Relaxed structures from a DFT study of a free-standing (100) film of 6 cation layers cut from non-polar orthorhombic (Pbcn) Hf0.5Zr0.5O2; indexed on a 4.9 × 5.7 × 5.2 Å cell, Hf and Zr in alternate planes, bare

They can include metastable forms, forms that only their symmetry keeps from distorting, and reference structures, such as a clean host or a free molecule. Many lattices were held, and may come from another functional. Learned potentials proposed many of the starting structures, and made any amorphous part.

A film (6 Hf, 24 O and 6 Zr atoms), relaxed in r2SCAN+rVV10:
36
Lattice="5.2088 0 0 0 5.6945 0 0 0 28.4" pbc="T T F"
O 0.439 0.551 6.978
O 3.013 5.158 6.976
Zr 4.046 0.846 7.982
Hf 1.444 4.883 8.078
O 4.848 5.133 9.207
O 2.249 0.532 9.276
O 4.813 2.298 9.317
O 2.201 3.363 9.283
Hf 1.235 1.848 10.486
Zr 3.846 3.869 10.476
O 2.946 2.249 11.589
O 0.36 3.437 11.604
O 0.37 0.598 11.85
O 2.966 5.071 11.875
Zr 3.865 1.052 12.963
Hf 1.264 4.668 12.966
O 2.172 0.57 14.1
O 4.793 5.106 14.084
O 4.793 2.259 14.316
O 2.172 3.417 14.301
Hf 1.264 1.82 15.434
Zr 3.865 3.899 15.437
O 2.966 2.224 16.525
O 0.37 3.445 16.55
O 0.36 0.59 16.797
O 2.946 5.097 16.811
Zr 3.846 1.021 17.924
Hf 1.235 4.696 17.914
O 2.201 0.516 19.117
O 2.249 3.379 19.124
O 4.813 5.145 19.084
O 4.848 2.286 19.193
Hf 1.444 2.036 20.322
Zr 4.046 3.694 20.418
O 3.013 2.311 21.424
O 0.439 3.398 21.422

A film (6 Hf, 24 O and 6 Zr atoms), relaxed in r2SCAN+rVV10:
36
Lattice="5.2088 0 0 0 5.6945 0 0 0 28.5" pbc="T T F"
O 0.482 0.55 6.982
O 3.054 5.159 6.978
Zr 4.088 0.844 7.986
Hf 1.487 4.881 8.08
O 4.89 5.128 9.208
O 2.293 0.527 9.281
O 4.857 2.294 9.322
O 2.246 3.361 9.285
Hf 1.283 1.849 10.486
Zr 3.889 3.869 10.483
O 2.988 2.252 11.599
O 0.403 3.434 11.606
O 0.412 0.595 11.846
O 3.012 5.067 11.883
Zr 3.922 1.061 12.975
Hf 1.297 4.675 12.959
O 2.213 0.583 14.086
O 4.84 5.114 14.095
O 4.833 2.268 14.324
O 2.179 3.441 14.332
Hf 1.324 1.82 15.421
Zr 3.861 3.943 15.464
O 2.975 2.276 16.557
O 0.31 3.36 16.644
O 0.368 0.606 16.771
O 2.956 5.155 16.766
Hf 1.22 4.711 17.829
Zr 4.051 1.248 18.002
O 2.346 0.568 18.969
O 2.202 3.437 19.068
O 4.832 5.149 19.094
O 4.908 2.139 19.623
Hf 1.565 1.855 20.389
Zr 3.195 4.621 20.432
O 2.128 0.236 21.421
O 2.596 3.107 21.522
